Relaxed point defects in Sc4Hf3O12 (P-1)

Each is one defect in a periodic cell, named by the atoms that it adds and removes. Nearby atoms may have rearranged, and its site needn't be the most stable one. Unless it was free, the lattice is the bulk crystal's, which may come from another functional.

N in place of one O atom (Hf18NO71Sc24, charge +1), loosely relaxed in r2SCAN:
114
Lattice="-7.1892 6.068 -0.0024 1.984 2.3596 -11.8184 -4.0895 -12.127 0.0025" pbc="T T T"
O -2.853 -8.797 -11.369
O -3.855 -2.734 -11.429
O -7.846 -1.261 -11.401
O -1.667 -1.301 -11.406
O -4.903 3.339 -11.382
O -2.722 4.817 -11.372
Sc -5.745 -1.881 -11.251
Sc 0.376 -1.915 -11.17
Sc -0.655 4.192 -11.154
O -5.872 -4.455 -10.79
Hf -3.836 -4.776 -10.716
Hf -4.903 1.304 -10.692
Hf 1.257 1.286 -10.694
O -6.959 1.615 -10.746
O -0.804 1.59 -10.737
O -4.463 -0.547 -9.951
O -3.449 -6.621 -9.92
O -5.511 5.512 -9.924
Sc -2.709 -1.754 -9.701
Sc -8.849 -1.747 -9.685
Sc -3.745 4.322 -9.671
O -8.62 -3.865 -9.466
O -2.445 -3.865 -9.458
O -3.497 2.225 -9.468
O -6.411 -2.222 -9.364
O -0.259 -2.263 -9.172
O -1.386 3.846 -9.17
Hf -6.666 -4.221 -8.933
Hf -1.583 1.813 -8.866
Hf -7.729 1.807 -8.846
O -1.91 -0.201 -8.499
O -4.706 -4.753 -8.433
O -8.027 -0.221 -8.389
O -5.748 1.283 -8.446
O 0.386 1.328 -8.416
O -7.086 -6.154 -8.332
Sc -5.509 -0.838 -8.147
Sc -6.525 5.32 -8.076
Sc -4.491 -6.828 -8.04
O -2.752 -8.023 -7.785
O -3.723 -1.938 -7.804
O -4.764 4.079 -7.754
N -7.261 -3.363 -7.104
Sc -9.57 -3.791 -7.024
Sc -3.44 -3.813 -7.016
Sc -4.543 2.165 -6.996
O -1.306 -4.033 -6.926
O -2.42 1.848 -6.935
O -6.8 -1.973 -6.752
Hf -2.571 -0.528 -6.579
Hf -7.666 -6.821 -6.507
Hf -8.747 -0.721 -6.532
O -0.493 -1.194 -6.38
O -5.335 6.307 -6.368
O -5.637 -7.424 -6.342
O -3.349 -5.901 -6.335
O -4.533 0.094 -6.318
O -3.896 -9.967 -5.498
O -4.834 -3.923 -5.388
O -8.843 -2.445 -5.364
O -2.66 -2.299 -5.446
O -5.99 2.184 -5.425
O -3.696 3.589 -5.39
Hf -0.626 -2.96 -5.297
Hf -1.664 2.894 -5.22
Hf -6.724 -3.254 -5.088
O -6.999 -5.492 -4.962
O -7.91 0.17 -4.9
Sc -4.821 -5.965 -4.759
Sc 0.303 0.171 -4.809
O -1.866 0.464 -4.844
Sc -5.835 0.2 -4.597
O -5.611 -1.768 -4.096
O -4.541 -7.857 -4.035
O -6.61 4.35 -4.033
Sc -3.714 -2.936 -3.761
Sc -2.782 -8.995 -3.73
Sc -4.88 3.163 -3.723
O -9.686 -5.016 -3.427
O -3.507 -5.048 -3.39
O -1.267 -3.511 -3.434
O -4.539 1.1 -3.334
O -2.229 2.565 -3.292
O -7.395 -3.521 -3.176
Hf -8.739 0.525 -2.982
Hf -7.749 -5.519 -2.931
Hf -2.567 0.572 -2.893
O -7.999 -7.514 -2.626
O -9.038 -1.437 -2.613
O -2.844 -1.431 -2.604
O -5.78 -5.917 -2.452
O -6.78 0.176 -2.425
O -0.66 0.153 -2.349
Sc -5.514 -8.021 -2.119
Sc -6.53 -1.945 -2.103
Sc -7.62 4.111 -2.12
O -3.776 -9.221 -1.864
O -4.773 -3.139 -1.907
O -5.876 2.92 -1.87
Hf -4.369 -4.994 -1.152
O -8.515 -5.321 -1.069
O -2.301 -5.282 -1.089
Hf -10.566 -4.984 -1.081
Hf -5.419 1.091 -1.084
O -3.372 0.782 -1.02
Sc -8.634 -7.847 -0.637
Sc -9.66 -1.794 -0.639
Sc -3.508 -1.809 -0.624
O -4.367 -7.019 -0.456
O -6.567 -8.488 -0.425
O -7.608 -2.381 -0.427
O -1.457 -2.424 -0.419
O -5.411 -0.958 -0.441
O -6.451 5.095 -0.421

N in place of one O atom (Hf18NO71Sc24, charge +3), loosely relaxed in r2SCAN:
114
Lattice="-7.1892 6.068 -0.0024 1.984 2.3596 -11.8184 -4.0895 -12.127 0.0025" pbc="T T T"
O -2.64 -8.662 -11.415
O -3.809 -2.734 -11.356
O -1.654 -1.225 -11.429
N -6.938 -0.267 -11.281
O -4.989 3.263 -11.314
O -2.724 4.713 -11.347
Sc 0.394 -1.767 -11.232
Sc -0.628 4.088 -11.154
Sc -5.666 -2.105 -11.069
O -5.885 -4.382 -10.783
O -0.69 1.721 -10.77
Hf -3.835 -4.823 -10.691
O -6.993 1.091 -10.743
Hf 1.338 1.329 -10.749
Hf -4.775 1.28 -10.562
O -5.522 5.557 -9.97
O -3.401 -6.63 -9.904
O -4.43 -0.601 -9.937
Sc -2.641 -1.778 -9.699
Sc -3.8 4.326 -9.653
Sc -1.702 -7.831 -9.549
O -2.4 -3.905 -9.506
O -8.612 -3.862 -9.439
O -3.447 2.216 -9.399
O -0.208 -2.351 -9.313
O -6.493 -2.275 -9.191
O -1.225 3.797 -9.165
Hf -6.691 -4.291 -8.841
Hf -7.746 1.784 -8.785
Hf -1.489 1.818 -8.83
O -7.005 -6.294 -8.477
O -1.803 -0.24 -8.482
O -5.728 1.314 -8.487
O -4.714 -4.752 -8.428
O -8.043 -0.23 -8.427
O 0.421 1.301 -8.378
Sc -5.489 -0.803 -8.066
Sc -6.563 5.283 -8.076
Sc -4.471 -6.835 -8.026
O -2.669 -8.027 -7.781
O -3.695 -1.979 -7.811
O -4.779 4.135 -7.786
O -1.302 -4.098 -6.954
Sc -9.6 -3.867 -6.986
Sc -3.463 -3.846 -6.969
O -2.313 1.996 -6.96
Sc -4.441 2.245 -7.039
O -7.455 -4.154 -6.942
Hf -2.516 -0.666 -6.58
Hf -7.663 -6.653 -6.541
Hf -8.681 -0.634 -6.514
O -6.642 -1.337 -6.38
O -0.483 -1.345 -6.386
O -4.376 0.171 -6.412
O -5.621 -7.325 -6.338
O -3.345 -5.889 -6.303
O -5.444 6.243 -6.337
O -5.926 2.171 -5.512
O -3.902 -9.946 -5.442
O -4.935 -3.894 -5.441
O -8.821 -2.417 -5.445
O -2.657 -2.422 -5.439
O -3.697 3.696 -5.438
Hf -1.675 3.005 -5.257
Hf -6.805 -3.108 -5.24
Hf -0.585 -3.094 -5.247
Sc -5.839 0.132 -4.878
O -1.876 0.379 -4.895
O -7.97 0.459 -4.875
O -7.018 -5.627 -4.814
Sc 0.256 0.105 -4.806
Sc -4.859 -5.926 -4.733
O -4.597 -7.828 -3.979
O -5.639 -1.749 -4.015
O -6.555 4.287 -4.044
Sc -2.81 -8.99 -3.792
Sc -3.835 -2.904 -3.762
Sc -4.778 3.128 -3.749
O -9.745 -5.031 -3.384
O -4.619 1.021 -3.436
O -2.367 2.571 -3.352
O -3.551 -4.968 -3.324
O -7.457 -3.46 -3.313
O -1.231 -3.458 -3.333
Hf -1.55 -5.448 -2.979
Hf -2.685 0.532 -3.006
Hf -7.764 -5.458 -2.9
O -9.067 -1.367 -2.807
O -2.961 -1.436 -2.64
O -7.975 -7.472 -2.514
O -0.715 0.093 -2.468
O -5.842 -5.848 -2.369
O -6.882 0.147 -2.274
Sc -6.588 -1.943 -2.175
Sc -7.535 4.081 -2.157
Sc -5.687 -7.984 -2.13
O -4.881 -3.112 -1.876
O -5.811 2.875 -1.858
O -3.747 -9.185 -1.811
Hf -10.633 -5.043 -1.323
Hf -4.419 -4.927 -1.138
O -3.409 0.721 -1.071
Hf -5.465 1.036 -1.062
O -2.36 -5.401 -1.011
O -8.617 -5.043 -1.002
Sc -2.649 -7.583 -0.937
Sc -3.502 -1.721 -0.653
Sc -8.643 -7.965 -0.582
O -4.498 -7.006 -0.502
O -1.45 -2.36 -0.471
O -6.423 5.1 -0.491
O -6.6 -8.545 -0.374
O -7.776 -2.457 -0.37
O -5.45 -1.015 -0.352

N in place of one O atom (Hf18NO71Sc24, atomic moments summing to 0.7 μB), loosely relaxed in r2SCAN:
114
Lattice="-7.1892 6.068 -0.0024 1.984 2.3596 -11.8184 -4.0895 -12.127 0.0025" pbc="T T T"
O -2.837 -8.812 -11.373
O -3.879 -2.739 -11.398
O -7.834 -1.285 -11.378
O -1.682 -1.283 -11.387
O -4.919 3.322 -11.397
O -2.706 4.768 -11.393
Sc -5.774 -1.905 -11.17
Sc 0.371 -1.899 -11.181
Sc -0.648 4.156 -11.176
O -5.895 -4.488 -10.774
O -6.945 1.573 -10.76
O -0.785 1.575 -10.754
Hf -3.843 -4.787 -10.713
Hf -4.892 1.281 -10.702
Hf 1.267 1.281 -10.682
O -3.428 -6.622 -9.94
O -4.485 -0.561 -9.931
O -5.533 5.498 -9.94
Sc -1.679 -7.829 -9.669
Sc -2.719 -1.761 -9.689
Sc -3.794 4.298 -9.721
O -2.447 -3.862 -9.473
O -3.484 2.204 -9.456
O -8.592 -3.865 -9.418
O -6.403 -2.289 -9.183
O -0.267 -2.278 -9.204
O -1.223 3.772 -9.192
Hf -6.655 -4.303 -8.896
Hf -7.719 1.798 -8.875
Hf -1.562 1.799 -8.867
O -6.988 -6.324 -8.553
O -8.027 -0.224 -8.472
O -1.877 -0.225 -8.456
O -4.693 -4.77 -8.428
O -5.748 1.314 -8.422
O 0.41 1.3 -8.427
Sc -4.442 -6.858 -8.06
Sc -5.497 -0.783 -8.057
Sc -6.564 5.276 -8.057
O -2.668 -8.012 -7.762
O -3.721 -1.96 -7.782
O -4.757 4.124 -7.804
O -1.3 -4.133 -6.954
Sc -9.625 -3.855 -6.975
Sc -3.435 -3.845 -7.005
O -2.324 1.988 -6.951
Sc -4.456 2.237 -7.026
N -7.443 -4.243 -6.885
Hf -7.66 -6.644 -6.63
Hf -2.522 -0.656 -6.551
Hf -8.671 -0.602 -6.556
O -5.626 -7.329 -6.385
O -0.496 -1.354 -6.381
O -6.641 -1.308 -6.37
O -4.375 0.181 -6.352
O -3.347 -5.88 -6.328
O -5.47 6.211 -6.347
O -5.929 2.178 -5.475
O -3.904 -9.951 -5.449
O -4.896 -3.869 -5.438
O -8.803 -2.366 -5.413
O -2.646 -2.424 -5.433
O -3.69 3.703 -5.445
Hf -1.666 3.029 -5.267
Hf -0.612 -3.117 -5.246
Hf -6.766 -3.047 -5.207
O -6.994 -5.581 -4.922
O -7.98 0.432 -4.86
O -1.85 0.354 -4.862
Sc -4.831 -5.905 -4.792
Sc -5.844 0.142 -4.79
Sc 0.282 0.115 -4.786
O -4.545 -7.806 -4.042
O -5.545 -1.731 -4.009
O -6.606 4.295 -4.033
Sc -2.781 -8.98 -3.753
Sc -4.814 3.152 -3.771
Sc -3.78 -2.923 -3.746
O -9.689 -5.006 -3.415
O -3.53 -5.016 -3.392
O -4.567 1.056 -3.389
O -2.282 2.577 -3.362
O -7.386 -3.473 -3.306
O -1.244 -3.489 -3.326
Hf -7.735 -5.489 -2.951
Hf -2.594 0.556 -2.95
Hf -1.565 -5.511 -2.936
O -7.988 -7.49 -2.627
O -9.053 -1.431 -2.616
O -2.871 -1.434 -2.613
O -5.796 -5.9 -2.405
O -6.83 0.154 -2.358
O -0.665 0.154 -2.366
Sc -5.537 -8.01 -2.137
Sc -6.541 -1.946 -2.106
Sc -7.589 4.114 -2.125
O -3.784 -9.223 -1.878
O -4.796 -3.145 -1.875
O -5.826 2.919 -1.881
O -8.496 -5.275 -1.071
O -2.345 -5.289 -1.054
Hf -10.555 -4.99 -1.1
Hf -4.398 -4.993 -1.124
O -3.365 0.768 -1.059
Hf -5.418 1.073 -1.122
Sc -8.629 -7.883 -0.648
Sc -9.666 -1.813 -0.639
Sc -3.499 -1.802 -0.635
O -6.57 -8.497 -0.438
O -4.377 -7.033 -0.448
O -7.604 -2.425 -0.424
O -1.446 -2.42 -0.425
O -5.401 -0.966 -0.423
O -6.431 5.096 -0.419

N in place of one O atom (Hf18NO71Sc24, charge +2, atomic moments summing to 0.7 μB), loosely relaxed in r2SCAN:
114
Lattice="-7.1892 6.068 -0.0024 1.984 2.3596 -11.8184 -4.0895 -12.127 0.0025" pbc="T T T"
O -2.852 -8.801 -11.366
O -1.715 -1.287 -11.364
O -4.931 3.327 -11.426
O -2.725 4.77 -11.397
O -3.944 -2.747 -11.345
O -7.866 -1.257 -11.349
Sc 0.356 -1.92 -11.195
Sc -0.667 4.157 -11.207
Sc -5.819 -1.86 -11.145
O -0.793 1.564 -10.779
O -6.996 1.674 -10.818
Hf -3.879 -4.814 -10.696
O -5.916 -4.557 -10.692
Hf -4.921 1.308 -10.717
Hf 1.254 1.285 -10.683
O -3.505 -6.636 -9.92
O -4.491 -0.532 -9.938
O -5.551 5.501 -9.946
Sc -1.75 -7.789 -9.66
Sc -2.748 -1.751 -9.659
Sc -3.789 4.315 -9.706
O -3.528 2.213 -9.455
O -2.506 -3.868 -9.442
O -8.647 -3.809 -9.371
O -6.354 -2.296 -9.184
O -0.292 -2.274 -9.2
O -1.343 3.771 -9.245
Hf -0.564 -4.258 -8.894
Hf -1.595 1.775 -8.908
Hf -6.698 -4.256 -8.825
O -6.998 -6.302 -8.473
O -7.972 -0.235 -8.496
O -1.872 -0.229 -8.476
O -5.783 1.339 -8.464
O 0.382 1.349 -8.439
O -4.735 -4.813 -8.247
Sc -4.64 -6.907 -8.12
Sc -5.517 -0.749 -8.088
Sc -6.576 5.302 -8.073
O -3.723 -1.931 -7.774
O -4.787 4.14 -7.799
O -2.761 -7.826 -7.657
Sc -4.466 2.249 -7.076
Sc -9.607 -3.783 -7.036
Sc -3.484 -3.752 -6.997
O -2.324 1.964 -6.985
O -1.378 -4.207 -6.942
O -7.474 -4.097 -6.931
Hf -7.71 -6.685 -6.577
Hf -2.494 -0.585 -6.563
Hf -8.523 -0.6 -6.539
O -6.594 -1.338 -6.381
O -0.491 -1.337 -6.378
O -4.364 0.209 -6.399
O -5.461 6.28 -6.393
O -5.627 -7.32 -6.341
N -3.142 -5.851 -5.58
O -3.868 -9.935 -5.47
O -2.651 -2.367 -5.457
O -5.906 2.214 -5.505
O -3.677 3.678 -5.46
O -4.935 -3.914 -5.406
O -8.773 -2.369 -5.41
Hf -0.599 -3.13 -5.254
Hf -1.666 2.938 -5.258
Hf -6.788 -3.096 -5.225
O -7.136 -5.637 -4.856
O -7.784 0.45 -4.863
O -1.824 0.458 -4.877
Sc 0.311 0.126 -4.806
Sc -5.748 0.159 -4.824
Sc -5.105 -6 -4.712
O -3.107 -5.388 -4.308
O -4.599 -7.862 -4.025
O -5.54 -1.741 -4.027
O -6.615 4.29 -4.034
Sc -2.796 -8.966 -3.77
Sc -3.794 -2.805 -3.808
Sc -4.79 3.159 -3.759
O -9.69 -4.999 -3.39
O -1.316 -3.503 -3.356
O -4.559 1.067 -3.387
O -7.359 -3.48 -3.29
O -2.322 2.586 -3.346
Hf -8.606 0.521 -2.956
Hf -7.766 -5.469 -2.905
Hf -2.58 0.58 -2.937
O -7.946 -7.473 -2.585
O -9.057 -1.424 -2.627
O -2.9 -1.404 -2.643
O -5.664 -5.841 -2.523
O -0.669 0.147 -2.353
O -6.787 0.111 -2.334
Sc -5.55 -8.023 -2.133
Sc -6.501 -1.984 -2.098
Sc -7.586 4.104 -2.127
O -4.723 -3.239 -1.969
O -3.789 -9.218 -1.869
O -5.828 2.916 -1.891
O -2.487 -5.211 -1.252
Hf -10.576 -4.988 -1.082
O -3.363 0.77 -1.06
Hf -5.4 1.08 -1.111
O -8.512 -5.291 -1.01
Hf -4.494 -4.986 -0.975
Sc -9.697 -1.814 -0.661
Sc -3.487 -1.819 -0.652
Sc -8.641 -7.87 -0.617
O -6.584 -8.5 -0.432
O -4.425 -7.029 -0.419
O -7.631 -2.408 -0.43
O -1.463 -2.443 -0.441
O -5.393 -1.002 -0.43
O -6.452 5.093 -0.405

N in place of one O atom (Hf36NO143Sc48, charge -1), loosely relaxed in r2SCAN:
228
Lattice="-0.9508 -8.4246 11.82 8.2224 -12.133 0.004 9.2947 3.6995 11.8183" pbc="T T T"
O 7.481 -11.169 0.426
O 2.482 -3.639 0.426
O 4.39 -6.832 1.044
O 6.89 -8.983 1.877
Sc 8.643 -10.181 2.134
O 8.915 -12.305 2.349
O 3.907 -4.623 2.617
Hf 3.633 -6.621 2.939
Hf 2.609 -0.565 2.944
O 5.603 -7.092 3.335
O 2.271 -2.58 3.337
Sc 5.909 -9.185 3.8
Sc 4.836 -3.15 3.763
O 7.671 -10.42 4.003
O 6.605 -4.294 4.034
Sc 7.94 -12.269 4.801
Sc 6.903 -6.25 4.801
O 10.074 -12.555 4.87
O 2.875 -6.448 4.858
O 9.077 -6.416 4.852
Hf 8.8 -9.054 5.254
Hf 1.653 -2.98 5.253
O 4.683 -9.774 5.419
O 10.919 -9.764 5.45
N 6.971 -8.244 5.442
O 3.684 -3.672 5.436
O 8.012 -14.316 5.481
O 5.949 -2.178 5.48
O 6.441 -12.321 6.341
O 4.387 -0.19 6.345
O 8.719 -10.846 6.383
O 5.406 -6.22 6.362
O 1.512 -4.75 6.38
O 7.685 -4.759 6.392
Hf 4.583 -11.512 6.565
Hf 10.75 -11.508 6.561
Hf 9.718 -5.457 6.564
Hf 3.549 -5.448 6.567
O 3.358 -8.013 6.94
Sc 6.529 -14.358 7.032
Sc 5.557 -8.296 6.957
Sc 11.656 -8.304 7.014
O 9.55 -8.024 6.951
Sc 4.46 -2.232 7.025
O 2.329 -1.97 6.955
O 6.822 -16.251 7.787
O 5.775 -10.195 7.782
O 11.959 -10.187 7.795
O 4.745 -4.115 7.792
Sc 7.553 -11.348 8.044
Sc 0.382 -5.285 8.059
Sc 6.523 -5.294 8.052
Sc 5.502 0.775 8.057
O 7.824 -13.438 8.414
O 0.632 -7.376 8.418
O 12.947 -7.386 8.423
O 5.753 -1.317 8.42
O 3.946 -11.916 8.478
O 10.134 -11.919 8.483
O 6.774 -7.378 8.458
O 9.087 -5.86 8.479
O 2.915 -5.848 8.479
O 8.044 0.211 8.473
Hf 9.79 -13.931 8.873
Hf 2.61 -7.874 8.859
Hf 8.755 -7.878 8.857
Hf 7.72 -1.812 8.867
O 9.505 -15.925 9.205
O 2.311 -9.864 9.187
O 8.474 -9.871 9.188
O 14.637 -9.868 9.2
O 7.438 -3.801 9.195
O 5.563 -14.336 9.448
O 9.65 -2.215 9.442
O 4.503 -8.278 9.503
O 10.679 -8.28 9.465
O 3.492 -2.204 9.458
Sc 5.834 -16.44 9.703
Sc 4.798 -10.376 9.684
Sc 10.959 -10.382 9.693
Sc 3.759 -4.312 9.69
Sc 9.924 -4.325 9.685
O 7.583 -17.646 9.938
O 6.552 -11.582 9.937
O 12.717 -11.581 9.945
O 5.512 -5.51 9.943
O 11.679 -5.522 9.936
Hf 6.957 -13.421 10.714
Hf -0.222 -7.354 10.699
Hf 5.94 -7.358 10.691
Hf 12.084 -7.361 10.708
Hf 4.896 -1.29 10.707
Hf 11.049 -1.294 10.7
O 9.01 -13.709 10.759
O 1.825 -7.657 10.754
O 7.996 -7.662 10.759
O 14.14 -7.656 10.763
O 6.95 -1.586 10.756
Sc 8.879 -16.301 11.184
Sc 1.697 -10.23 11.171
Sc 7.853 -10.236 11.174
Sc 14.009 -10.24 11.182
Sc 6.815 -4.176 11.175
Sc 12.973 -4.179 11.176
O 6.981 -15.463 11.394
O 3.752 -10.852 11.382
O 9.91 -10.854 11.389
O 5.958 -9.4 11.396
O 12.112 -9.402 11.398
O 2.719 -4.786 11.387
O 8.875 -4.791 11.382
O 4.919 -3.331 11.394
O 11.071 -3.338 11.384
O 7.843 1.274 11.38
O 8.73 -18.138 12.245
O 5.487 -13.525 12.249
O 6.663 -6.01 12.249
O 9.58 -1.398 12.237
O 11.653 -13.521 12.251
O 7.69 -12.067 12.252
O 13.852 -12.073 12.257
O 4.465 -7.458 12.253
O 10.62 -7.462 12.254
O 12.814 -6.009 12.251
Sc 3.591 -12.684 12.46
Sc 9.748 -12.69 12.465
Sc 2.565 -6.622 12.452
Sc 8.718 -6.626 12.458
Sc 14.878 -6.622 12.475
Sc 7.685 -0.556 12.458
Hf 11.669 -15.567 12.939
O 9.625 -15.262 12.873
Hf 4.486 -9.502 12.928
Hf 10.64 -9.504 12.937
Hf 16.797 -9.509 12.931
O 2.434 -9.209 12.876
O 8.587 -9.211 12.884
O 14.743 -9.215 12.884
Hf 9.605 -3.441 12.929
O 7.552 -3.145 12.877
Hf 5.498 -15.565 12.957
O 4.891 -11.342 13.697
O 11.05 -11.34 13.705
O 3.86 -5.275 13.697
O 10.012 -5.278 13.699
O 8.979 0.781 13.694
Sc 5.607 -6.481 13.941
Sc 10.735 -0.414 13.944
Sc 6.644 -12.546 13.953
Sc 12.803 -12.539 13.952
Sc 11.775 -6.478 13.953
O 6.926 -14.645 14.175
O 13.074 -14.645 14.191
O 5.881 -8.586 14.189
O 12.038 -8.589 14.197
O 10.994 -2.515 14.182
O 9.131 -13.054 14.438
O 1.937 -6.998 14.433
O 8.092 -6.996 14.441
O 14.236 -6.999 14.437
O 7.062 -0.932 14.44
Hf 8.842 -15.055 14.769
Hf 7.808 -8.99 14.769
Hf 13.974 -8.978 14.772
Hf 6.777 -2.922 14.764
O 8.537 -17.067 15.159
O 10.821 -15.54 15.211
O 7.492 -11.009 15.166
O 13.649 -11.012 15.162
O 3.624 -9.482 15.221
O 9.776 -9.481 15.222
O 15.94 -9.486 15.219
O 6.451 -4.943 15.158
O 12.578 -4.929 15.163
O 8.742 -3.416 15.22
Sc 11.052 -17.635 15.583
Sc 10.027 -11.572 15.583
Sc 16.187 -11.572 15.582
Sc 9.002 -5.507 15.582
O 11.812 -12.732 15.86
O 4.622 -6.67 15.855
O 10.773 -6.679 15.856
O 9.741 -0.607 15.853
Sc 12.105 -14.626 16.61
Sc 4.913 -8.564 16.61
Sc 11.069 -8.568 16.614
Sc 10.04 -2.498 16.609
O 14.242 -14.895 16.686
O 13.2 -8.857 16.691
O 7.045 -8.818 16.681
Hf 6.849 -11.429 17.076
Hf 13.013 -11.4 17.072
Hf 5.821 -5.346 17.07
Hf 11.977 -5.349 17.076
O 12.192 -16.664 17.286
O 8.891 -12.093 17.266
O 15.048 -12.103 17.259
O 11.15 -10.609 17.297
O 7.854 -6.037 17.255
O 10.112 -4.541 17.292
O 10.639 -14.673 18.167
O 12.888 -13.179 18.201
O 9.58 -8.619 18.162
O 5.691 -7.114 18.201
O 11.837 -7.13 18.198
O 8.552 -2.548 18.163
Hf 14.917 -13.874 18.387
Hf 7.723 -7.813 18.38
Sc 9.661 -10.662 18.842
O 7.526 -10.382 18.769
O 13.691 -10.396 18.776
Sc 8.635 -4.591 18.847
O 6.498 -4.321 18.769
O 9.965 -12.549 19.603
O 8.925 -6.487 19.596
Sc 11.742 -13.718 19.872
Sc 10.705 -7.657 19.872
O 10.958 -9.747 20.234
O 14.287 -14.278 20.3
Hf 13.962 -16.298 20.695
Hf 12.928 -10.234 20.689
O 12.648 -12.228 21.017
O 7.67 -4.572 21.26
Sc 7.936 -6.677 21.504
O 9.688 -7.881 21.75
O 12.15 -10.006 22.571
O 14.076 -13.212 23.213
O 9.088 -5.699 23.199

Bi in place of one Hf atom (BiHf17O72Sc24, charge +1), loosely relaxed in r2SCAN:
114
Lattice="-7.1892 6.068 -0.0024 1.984 2.3596 -11.8184 -4.0895 -12.127 0.0025" pbc="T T T"
O -2.848 -8.801 -11.387
O -3.894 -2.736 -11.378
O -7.844 -1.283 -11.38
O -1.685 -1.29 -11.382
O -4.919 3.329 -11.399
O -2.718 4.783 -11.389
Sc -5.793 -1.903 -11.169
Sc 0.385 -1.879 -11.155
Sc -0.655 4.17 -11.179
O -5.921 -4.476 -10.755
O -6.95 1.583 -10.762
O -0.796 1.58 -10.763
Hf -3.87 -4.782 -10.687
Hf -4.897 1.285 -10.708
Hf 1.256 1.29 -10.701
O -3.457 -6.622 -9.932
O -4.487 -0.554 -9.938
O -5.519 5.513 -9.942
Sc -1.707 -7.826 -9.69
Sc -2.733 -1.748 -9.679
Sc -3.761 4.315 -9.685
O -8.623 -3.858 -9.444
O -2.466 -3.855 -9.443
O -3.501 2.206 -9.449
O -6.411 -2.269 -9.189
O -0.244 -2.271 -9.193
O -1.291 3.794 -9.2
Hf -6.695 -4.259 -8.868
Hf -7.724 1.806 -8.878
Hf -1.568 1.801 -8.878
O -7.009 -6.281 -8.468
O -8.058 -0.217 -8.486
O -1.886 -0.217 -8.477
O -4.721 -4.754 -8.424
O -5.757 1.306 -8.427
O 0.401 1.311 -8.427
Sc -4.48 -6.845 -8.063
Sc -5.5 -0.782 -8.06
Sc -6.531 5.29 -8.062
O -2.692 -8.011 -7.778
O -3.722 -1.941 -7.776
O -4.757 4.122 -7.787
O -1.29 -4.103 -6.96
Sc -9.588 -3.842 -7.03
Sc -3.43 -3.834 -7.029
O -2.327 1.948 -6.955
Sc -4.462 2.229 -7.044
O -7.455 -4.1 -6.947
Hf -7.654 -6.687 -6.563
Hf -8.69 -0.634 -6.592
Hf -2.519 -0.61 -6.57
O -5.611 -7.375 -6.378
O -6.653 -1.295 -6.377
O -0.485 -1.31 -6.385
O -5.418 6.25 -6.351
O -3.344 -5.878 -6.346
O -4.377 0.188 -6.349
O -3.879 -9.95 -5.472
O -4.915 -3.889 -5.472
O -5.945 2.179 -5.487
O -8.809 -2.379 -5.432
O -2.644 -2.386 -5.438
O -3.683 3.666 -5.445
Hf -6.774 -3.077 -5.254
Hf -0.605 -3.074 -5.288
Hf -1.657 2.971 -5.256
O -6.969 -5.667 -4.871
O -1.839 0.41 -4.869
O -7.988 0.458 -4.891
Sc -4.852 -5.951 -4.833
Sc -5.818 0.139 -4.813
Sc 0.291 0.129 -4.795
O -4.538 -7.82 -4.037
O -5.567 -1.75 -4.038
O -6.619 4.302 -4.038
Sc -2.787 -9.011 -3.785
Sc -3.807 -2.884 -3.776
Sc -4.83 3.143 -3.767
O -9.698 -5.013 -3.407
O -3.562 -5.022 -3.396
O -4.565 1.052 -3.407
O -7.394 -3.493 -3.346
O -1.276 -3.467 -3.338
O -2.278 2.581 -3.344
Bi -1.578 -5.502 -2.955
Hf -7.734 -5.508 -2.95
Hf -2.599 0.564 -2.947
O -8.016 -7.499 -2.624
O -9.016 -1.46 -2.614
O -2.901 -1.424 -2.625
O -5.807 -5.905 -2.359
O -6.809 0.145 -2.4
O -0.672 0.154 -2.367
Sc -5.528 -8.016 -2.125
Sc -6.548 -1.993 -2.122
Sc -7.572 4.135 -2.106
O -3.766 -9.211 -1.883
O -4.809 -3.164 -1.888
O -5.845 2.907 -1.887
O -8.506 -5.284 -1.062
Hf -10.555 -4.984 -1.115
Hf -4.448 -4.993 -1.079
O -3.373 0.787 -1.059
Hf -5.413 1.088 -1.091
O -2.359 -5.302 -1.041
Sc -8.627 -7.861 -0.64
Sc -9.68 -1.828 -0.602
Sc -3.509 -1.812 -0.641
O -6.578 -8.481 -0.427
O -4.378 -7.033 -0.415
O -7.613 -2.429 -0.434
O -1.455 -2.426 -0.436
O -5.412 -0.966 -0.443
O -6.446 5.096 -0.435
